Relaxed structures: Fm-3m LiH(100) on F-43m InP(100)

9 cells of LiH(100) on 4 of InP(100), with [01-1] along [01-1]; the film is strained by −1.7% and −1.7% in the plane and +0.8% along its normal. The learned potential PET-MAD placed the film on the substrate, for up to three pairs of terminations. DFT then relaxed up to 6 Å on each side of the interface, with the rest of the substrate held and the rest of the film rigid, and the same atoms of each slab alone.

The interface (81 H, 32 In, 81 Li and 32 P atoms), relaxed in r2SCAN+rVV10:
226
Lattice="0 8.3241 0 -8.3241 0 0 0 0 53.76" pbc="T T F"
In -0.001 0.005 6.992
In -4.163 4.167 6.992
P -4.161 1.784 7.197
P 0.001 2.387 7.199
P -8.323 5.946 7.197
P -4.161 6.549 7.199
In -6.242 2.08 8.752
In -2.084 2.08 8.753
In -6.247 6.242 8.753
In -2.08 6.242 8.752
P -6.236 4.16 10.241
P -2.088 4.161 10.24
P -6.25 8.323 10.24
P -2.074 8.322 10.241
In -4.162 0 11.704
In 0 0 11.704
In -4.162 4.162 11.704
In 0 4.162 11.704
P -4.162 2.081 13.175
P 0 2.081 13.175
P -4.162 6.243 13.175
P 0 6.243 13.175
In -6.243 2.081 14.647
In -2.081 2.081 14.647
In -6.243 6.243 14.647
In -2.081 6.243 14.647
P -6.243 0 16.119
P -2.081 0 16.119
P -6.243 4.162 16.119
P -2.081 4.162 16.119
In -4.162 0 17.59
In 0 0 17.59
In -4.162 4.162 17.59
In 0 4.162 17.59
P -4.162 2.081 19.061
P 0 2.081 19.061
P -4.162 6.243 19.061
P 0 6.243 19.061
In -6.243 2.081 20.533
In -2.081 2.081 20.533
In -6.243 6.243 20.533
In -2.081 6.243 20.533
P -6.243 0 22.005
P -2.081 0 22.005
P -6.243 4.162 22.005
P -2.081 4.162 22.005
In -4.162 0 23.476
In 0 0 23.476
In -4.162 4.162 23.476
In 0 4.162 23.476
P -8.295 2.091 24.937
P -4.185 2.067 24.945
P -8.296 6.234 24.943
P -4.184 6.258 24.951
In -2.071 2.12 26.365
In -2.069 6.204 26.376
In -6.247 2.089 26.467
In -6.248 6.23 26.475
P -1.619 0.009 27.843
P -2.476 4.158 27.896
P -6.094 4.157 27.993
P -6.391 0.003 28.057
In -3.966 8.318 28.44
In -0.147 4.144 28.683
Li -4.463 4.103 30.022
H -0.257 2.836 30.223
H -0.263 5.402 30.269
Li -1.72 1.301 30.392
Li -7.155 1.228 30.53
Li -1.739 6.912 30.478
H -3.44 8.264 30.482
Li -7.174 6.968 30.63
Li -1.973 4.109 30.737
H -3.126 2.618 30.751
H -3.132 5.585 30.778
H -0.373 8.276 30.82
H -5.876 2.65 30.88
Li -6.949 4.103 30.9
H -5.883 5.559 30.902
Li -4.597 1.37 31.034
Li -4.6 6.836 31.024
H -5.886 8.266 31.078
H -1.698 4.104 32.695
Li -0.363 8.28 32.708
H -1.739 1.338 32.798
Li -5.884 2.723 32.844
Li -3.122 2.726 32.78
H -7.306 4.104 32.777
Li -5.88 5.484 32.845
Li -3.129 5.483 32.778
H -7.323 6.857 32.841
H -1.739 6.879 32.771
H -4.481 1.328 32.877
H -7.318 1.358 32.864
Li -0.345 2.7 32.885
H -4.498 4.103 32.937
Li -0.346 5.508 32.88
H -4.482 6.886 32.877
Li -5.957 8.273 32.878
Li -3.1 8.271 32.917
Li -7.295 1.324 34.836
Li -1.729 1.33 34.84
H -3.104 2.718 34.849
H -0.354 2.735 34.828
Li -4.499 4.106 34.825
H -3.103 5.496 34.847
H -0.355 5.482 34.822
Li -7.295 6.891 34.834
Li -1.729 6.885 34.841
H -3.119 8.268 34.843
Li -4.511 1.343 34.855
H -5.905 2.718 34.86
Li -7.272 4.106 34.864
Li -1.749 4.107 34.862
H -5.907 5.497 34.857
Li -4.511 6.871 34.852
H -5.899 8.268 34.858
H -0.358 8.267 34.863
H -7.284 1.333 36.857
H -4.51 1.333 36.857
H -1.735 1.333 36.857
Li -5.897 2.72 36.857
Li -3.122 2.72 36.857
Li -0.348 2.72 36.857
H -7.284 4.107 36.857
H -4.51 4.107 36.857
H -1.735 4.107 36.857
Li -5.897 5.495 36.857
Li -3.122 5.495 36.857
Li -0.348 5.495 36.857
H -7.284 6.882 36.857
H -4.51 6.882 36.857
H -1.735 6.882 36.857
Li -5.897 8.269 36.857
Li -3.122 8.269 36.857
Li -0.348 8.269 36.857
Li -7.284 1.333 38.869
Li -4.51 1.333 38.869
Li -1.735 1.333 38.869
H -5.897 2.72 38.869
H -3.122 2.72 38.869
H -0.348 2.72 38.869
Li -7.284 4.107 38.869
Li -4.51 4.107 38.869
Li -1.735 4.107 38.869
H -5.897 5.495 38.869
H -3.122 5.495 38.869
H -0.348 5.495 38.869
Li -7.284 6.882 38.869
Li -4.51 6.882 38.869
Li -1.735 6.882 38.869
H -5.897 8.269 38.869
H -3.122 8.269 38.869
H -0.348 8.269 38.869
H -7.284 1.333 40.881
H -4.51 1.333 40.881
H -1.735 1.333 40.881
Li -5.897 2.72 40.881
Li -3.122 2.72 40.881
Li -0.348 2.72 40.881
H -7.284 4.107 40.881
H -4.51 4.107 40.881
H -1.735 4.107 40.881
Li -5.897 5.495 40.881
Li -3.122 5.495 40.881
Li -0.348 5.495 40.881
H -7.284 6.882 40.881
H -4.51 6.882 40.881
H -1.735 6.882 40.881
Li -5.897 8.269 40.881
Li -3.122 8.269 40.881
Li -0.348 8.269 40.881
Li -7.284 1.333 42.894
Li -4.51 1.333 42.894
Li -1.735 1.333 42.894
H -5.897 2.72 42.894
H -3.122 2.72 42.894
H -0.348 2.72 42.894
Li -7.284 4.107 42.894
Li -4.51 4.107 42.894
Li -1.735 4.107 42.894
H -5.897 5.495 42.894
H -3.122 5.495 42.894
H -0.348 5.495 42.894
Li -7.284 6.882 42.894
Li -4.51 6.882 42.894
Li -1.735 6.882 42.894
H -5.897 8.269 42.894
H -3.122 8.269 42.894
H -0.348 8.269 42.894
H -7.283 1.333 44.884
H -4.508 1.333 44.884
H -1.734 1.333 44.884
Li -5.899 2.72 44.886
Li -3.125 2.72 44.886
Li -0.35 2.72 44.886
H -7.283 4.108 44.884
H -4.508 4.108 44.884
H -1.734 4.108 44.884
Li -5.899 5.495 44.886
Li -3.125 5.495 44.886
Li -0.35 5.495 44.886
H -7.283 6.883 44.884
H -4.508 6.883 44.884
H -1.734 6.883 44.884
Li -5.899 8.27 44.886
Li -3.125 8.27 44.886
Li -0.35 8.27 44.886
Li -7.285 1.331 46.818
Li -4.511 1.331 46.818
Li -1.736 1.331 46.818
Li -7.285 4.106 46.818
Li -4.511 4.106 46.818
Li -1.736 4.106 46.818
Li -7.285 6.881 46.818
Li -4.511 6.881 46.818
Li -1.736 6.881 46.818
H -5.897 2.721 46.879
H -3.122 2.721 46.879
H -0.347 2.721 46.879
H -5.897 5.495 46.879
H -3.122 5.495 46.879
H -0.347 5.495 46.879
H -5.897 8.27 46.879
H -3.122 8.27 46.879
H -0.347 8.27 46.879

The strained slab of Fm-3m LiH(100) alone (81 H and 81 Li atoms), relaxed in r2SCAN+rVV10:
162
Lattice="0 8.3241 0 -8.3241 0 0 0 0 30.24" pbc="T T F"
H -5.893 2.722 7.103
H -3.118 2.721 7.103
H -0.343 2.721 7.104
Li -4.505 4.109 7.15
H -5.893 5.497 7.104
H -3.118 5.497 7.103
H -0.344 5.496 7.104
H -5.893 8.271 7.104
H -3.119 8.271 7.102
H -0.343 8.272 7.103
Li -7.28 1.334 7.15
Li -4.506 1.334 7.151
Li -1.731 1.334 7.15
Li -7.281 4.109 7.151
Li -1.73 4.109 7.151
Li -7.28 6.884 7.151
Li -4.506 6.884 7.151
Li -1.731 6.884 7.15
H -7.28 1.335 9.107
H -4.505 1.335 9.107
H -1.73 1.335 9.108
Li -5.893 2.722 9.101
Li -3.118 2.722 9.102
Li -0.344 2.722 9.103
H -7.28 4.109 9.108
H -4.505 4.109 9.107
H -1.731 4.109 9.108
Li -5.893 5.497 9.101
Li -3.119 5.497 9.102
Li -0.344 5.497 9.103
H -7.28 6.884 9.108
H -4.505 6.884 9.107
H -1.731 6.884 9.108
Li -5.893 8.271 9.102
Li -3.118 8.271 9.103
Li -0.344 8.271 9.102
Li -7.28 1.335 11.101
Li -4.506 1.335 11.101
Li -1.731 1.335 11.101
H -5.892 2.722 11.103
H -3.118 2.722 11.103
H -0.343 2.722 11.103
Li -7.28 4.109 11.101
Li -4.506 4.109 11.101
Li -1.731 4.109 11.101
H -5.892 5.497 11.103
H -3.118 5.497 11.103
H -0.343 5.497 11.103
Li -7.28 6.884 11.101
Li -4.506 6.884 11.101
Li -1.731 6.884 11.101
H -5.892 8.271 11.103
H -3.117 8.271 11.102
H -0.343 8.271 11.103
H -7.279 1.335 13.093
H -4.505 1.335 13.093
H -1.73 1.335 13.093
Li -5.892 2.722 13.093
Li -3.117 2.722 13.093
Li -0.343 2.722 13.093
H -7.279 4.109 13.093
H -4.505 4.109 13.093
H -1.73 4.109 13.093
Li -5.892 5.497 13.093
Li -3.117 5.497 13.093
Li -0.343 5.497 13.093
H -7.279 6.884 13.093
H -4.505 6.884 13.093
H -1.73 6.884 13.093
Li -5.892 8.271 13.093
Li -3.117 8.271 13.093
Li -0.343 8.271 13.093
Li -7.279 1.335 15.105
Li -4.505 1.335 15.105
Li -1.73 1.335 15.105
H -5.892 2.722 15.105
H -3.117 2.722 15.105
H -0.343 2.722 15.105
Li -7.279 4.109 15.105
Li -4.505 4.109 15.105
Li -1.73 4.109 15.105
H -5.892 5.497 15.105
H -3.117 5.497 15.105
H -0.343 5.497 15.105
Li -7.279 6.884 15.105
Li -4.505 6.884 15.105
Li -1.73 6.884 15.105
H -5.892 8.271 15.105
H -3.117 8.271 15.105
H -0.343 8.271 15.105
H -7.279 1.335 17.117
H -4.505 1.335 17.117
H -1.73 1.335 17.117
Li -5.892 2.722 17.117
Li -3.117 2.722 17.117
Li -0.343 2.722 17.117
H -7.279 4.109 17.117
H -4.505 4.109 17.117
H -1.73 4.109 17.117
Li -5.892 5.497 17.117
Li -3.117 5.497 17.117
Li -0.343 5.497 17.117
H -7.279 6.884 17.117
H -4.505 6.884 17.117
H -1.73 6.884 17.117
Li -5.892 8.271 17.117
Li -3.117 8.271 17.117
Li -0.343 8.271 17.117
Li -7.279 1.335 19.129
Li -4.505 1.335 19.129
Li -1.73 1.335 19.129
H -5.892 2.722 19.129
H -3.117 2.722 19.129
H -0.343 2.722 19.129
Li -7.279 4.109 19.129
Li -4.505 4.109 19.129
Li -1.73 4.109 19.129
H -5.892 5.497 19.129
H -3.117 5.497 19.129
H -0.343 5.497 19.129
Li -7.279 6.884 19.129
Li -4.505 6.884 19.129
Li -1.73 6.884 19.129
H -5.892 8.271 19.129
H -3.117 8.271 19.129
H -0.343 8.271 19.129
H -7.278 1.335 21.12
H -4.503 1.335 21.12
H -1.729 1.335 21.12
Li -5.894 2.722 21.122
Li -3.119 2.722 21.122
Li -0.345 2.722 21.122
H -7.278 4.11 21.12
H -4.503 4.11 21.12
H -1.729 4.11 21.12
Li -5.894 5.497 21.122
Li -3.119 5.497 21.122
Li -0.345 5.497 21.122
H -7.278 6.885 21.12
H -4.503 6.885 21.12
H -1.729 6.885 21.12
Li -5.894 8.271 21.122
Li -3.119 8.271 21.122
Li -0.345 8.271 21.122
Li -7.28 1.333 23.054
Li -4.505 1.333 23.054
Li -1.731 1.333 23.054
H -5.892 2.723 23.115
H -3.117 2.723 23.115
H -0.342 2.723 23.115
Li -7.28 4.108 23.054
Li -4.505 4.108 23.054
Li -1.731 4.108 23.054
H -5.892 5.497 23.115
H -3.117 5.497 23.115
H -0.342 5.497 23.115
Li -7.28 6.883 23.054
Li -4.505 6.883 23.054
Li -1.731 6.883 23.054
H -5.892 8.272 23.115
H -3.117 8.272 23.115
H -0.342 8.272 23.115

The interface (81 H, 32 In, 81 Li and 32 P atoms), relaxed in r2SCAN+rVV10:
226
Lattice="0 8.3241 0 -8.3241 0 0 0 0 56" pbc="T T F"
P -4.158 2.026 6.725
P -8.32 6.188 6.725
In -5.768 2.087 8.547
In -1.606 6.25 8.547
In -2.56 2.091 8.558
In -6.722 6.253 8.558
P -6.248 0.008 9.959
P -2.081 0.005 9.956
P -6.243 4.167 9.956
P -2.086 4.17 9.959
In -0.002 4.137 11.45
In -4.164 8.3 11.45
In -0.003 0.025 11.454
In -4.165 4.187 11.454
P -4.162 2.081 12.918
P 0 2.081 12.918
P -4.162 6.243 12.918
P 0 6.243 12.918
In -6.243 2.081 14.39
In -2.081 2.081 14.39
In -6.243 6.243 14.39
In -2.081 6.243 14.39
P -6.243 0 15.861
P -2.081 0 15.861
P -6.243 4.162 15.861
P -2.081 4.162 15.861
In -4.162 0 17.333
In 0 0 17.333
In -4.162 4.162 17.333
In 0 4.162 17.333
P -4.162 2.081 18.804
P 0 2.081 18.804
P -4.162 6.243 18.804
P 0 6.243 18.804
In -6.243 2.081 20.276
In -2.081 2.081 20.276
In -6.243 6.243 20.276
In -2.081 6.243 20.276
P -6.243 0 21.747
P -2.081 0 21.747
P -6.243 4.162 21.747
P -2.081 4.162 21.747
In -4.162 0 23.219
In 0 0 23.219
In -4.162 4.162 23.219
In 0 4.162 23.219
P -4.162 2.081 24.69
P 0 2.081 24.69
P -4.162 6.243 24.69
P 0 6.243 24.69
In -2.068 6.244 26.142
In -6.227 2.082 26.176
In -2.097 2.082 26.166
In -6.263 6.243 26.201
P -2.052 4.179 27.615
P -2.052 8.309 27.614
P -6.213 0.017 27.705
P -6.213 4.145 27.707
In -0.001 0.506 29.06
In -0.001 3.658 29.062
In -4.082 4.642 29.08
In -4.082 7.836 29.075
P -0.678 2.081 30.81
P -3.994 6.242 30.921
Li -8.022 0.734 33.234
H -3.884 2.106 33.163
Li -8.023 3.473 33.237
H -6.664 4.865 33.239
H -1.106 4.853 33.2
Li -5.299 6.266 33.218
Li -2.494 6.266 33.188
H -6.664 7.666 33.237
H -1.107 7.678 33.199
Li -5.282 0.715 33.321
Li -2.503 0.709 33.288
H -6.636 2.104 33.319
H -1.137 2.105 33.342
Li -5.282 3.493 33.322
Li -2.504 3.499 33.29
H -3.884 4.857 33.327
Li -8.044 6.265 33.281
H -3.884 7.675 33.322
H -8.051 6.266 35.239
H -8.049 0.713 35.274
H -5.268 0.719 35.274
H -2.5 0.719 35.272
Li -6.668 2.104 35.272
Li -3.88 2.104 35.29
Li -1.106 2.104 35.291
H -8.049 3.494 35.274
H -5.268 3.488 35.276
H -2.5 3.489 35.273
Li -6.66 4.879 35.26
Li -3.883 4.893 35.267
Li -1.114 4.875 35.251
H -5.28 6.266 35.276
H -2.486 6.266 35.268
Li -3.883 7.639 35.265
Li -6.66 7.653 35.26
Li -1.114 7.657 35.25
Li -8.046 0.713 37.277
Li -5.273 0.714 37.278
Li -2.497 0.712 37.281
H -6.659 2.104 37.282
H -3.884 2.104 37.276
H -1.111 2.104 37.283
Li -8.046 3.494 37.277
Li -5.273 3.494 37.279
Li -2.497 3.496 37.281
H -6.662 4.88 37.276
H -3.884 4.879 37.282
H -1.108 4.88 37.276
Li -8.048 6.266 37.277
Li -5.273 6.266 37.275
Li -2.494 6.266 37.272
H -6.661 7.652 37.276
H -3.884 7.653 37.281
H -1.108 7.652 37.275
H -8.047 0.716 39.287
H -5.272 0.716 39.287
H -2.497 0.716 39.287
Li -6.659 2.104 39.287
Li -3.885 2.104 39.287
Li -1.11 2.104 39.287
H -8.047 3.491 39.287
H -5.272 3.491 39.287
H -2.497 3.491 39.287
Li -6.659 4.878 39.287
Li -3.885 4.878 39.287
Li -1.11 4.878 39.287
H -8.047 6.266 39.287
H -5.272 6.266 39.287
H -2.497 6.266 39.287
Li -6.659 7.653 39.287
Li -3.885 7.653 39.287
Li -1.11 7.653 39.287
Li -8.047 0.716 41.299
Li -5.272 0.716 41.299
Li -2.497 0.716 41.299
H -6.659 2.104 41.299
H -3.885 2.104 41.299
H -1.11 2.104 41.299
Li -8.047 3.491 41.299
Li -5.272 3.491 41.299
Li -2.497 3.491 41.299
H -6.659 4.878 41.299
H -3.885 4.878 41.299
H -1.11 4.878 41.299
Li -8.047 6.266 41.299
Li -5.272 6.266 41.299
Li -2.497 6.266 41.299
H -6.659 7.653 41.299
H -3.885 7.653 41.299
H -1.11 7.653 41.299
H -8.047 0.716 43.311
H -5.272 0.716 43.311
H -2.497 0.716 43.311
Li -6.659 2.104 43.311
Li -3.885 2.104 43.311
Li -1.11 2.104 43.311
H -8.047 3.491 43.311
H -5.272 3.491 43.311
H -2.497 3.491 43.311
Li -6.659 4.878 43.311
Li -3.885 4.878 43.311
Li -1.11 4.878 43.311
H -8.047 6.266 43.311
H -5.272 6.266 43.311
H -2.497 6.266 43.311
Li -6.659 7.653 43.311
Li -3.885 7.653 43.311
Li -1.11 7.653 43.311
Li -8.047 0.716 45.323
Li -5.272 0.716 45.323
Li -2.497 0.716 45.323
H -6.659 2.104 45.323
H -3.885 2.104 45.323
H -1.11 2.104 45.323
Li -8.047 3.491 45.323
Li -5.272 3.491 45.323
Li -2.497 3.491 45.323
H -6.659 4.878 45.323
H -3.885 4.878 45.323
H -1.11 4.878 45.323
Li -8.047 6.266 45.323
Li -5.272 6.266 45.323
Li -2.497 6.266 45.323
H -6.659 7.653 45.323
H -3.885 7.653 45.323
H -1.11 7.653 45.323
H -8.045 0.717 47.313
H -5.271 0.717 47.313
H -2.496 0.717 47.313
Li -6.662 2.104 47.315
Li -3.887 2.104 47.315
Li -1.112 2.104 47.315
H -8.045 3.492 47.313
H -5.271 3.492 47.313
H -2.496 3.492 47.313
Li -6.662 4.879 47.315
Li -3.887 4.879 47.315
Li -1.112 4.879 47.315
H -8.045 6.266 47.313
H -5.271 6.266 47.313
H -2.496 6.266 47.313
Li -6.662 7.653 47.315
Li -3.887 7.653 47.315
Li -1.112 7.653 47.315
Li -8.047 0.715 49.247
Li -5.273 0.715 49.247
Li -2.498 0.715 49.247
Li -8.047 3.49 49.247
Li -5.273 3.49 49.247
Li -2.498 3.49 49.247
Li -8.047 6.265 49.247
Li -5.273 6.265 49.247
Li -2.498 6.265 49.247
H -6.659 2.105 49.309
H -3.884 2.105 49.309
H -1.11 2.105 49.309
H -6.659 4.879 49.309
H -3.884 4.879 49.309
H -1.11 4.879 49.309
H -6.659 7.654 49.309
H -3.884 7.654 49.309
H -1.11 7.654 49.309
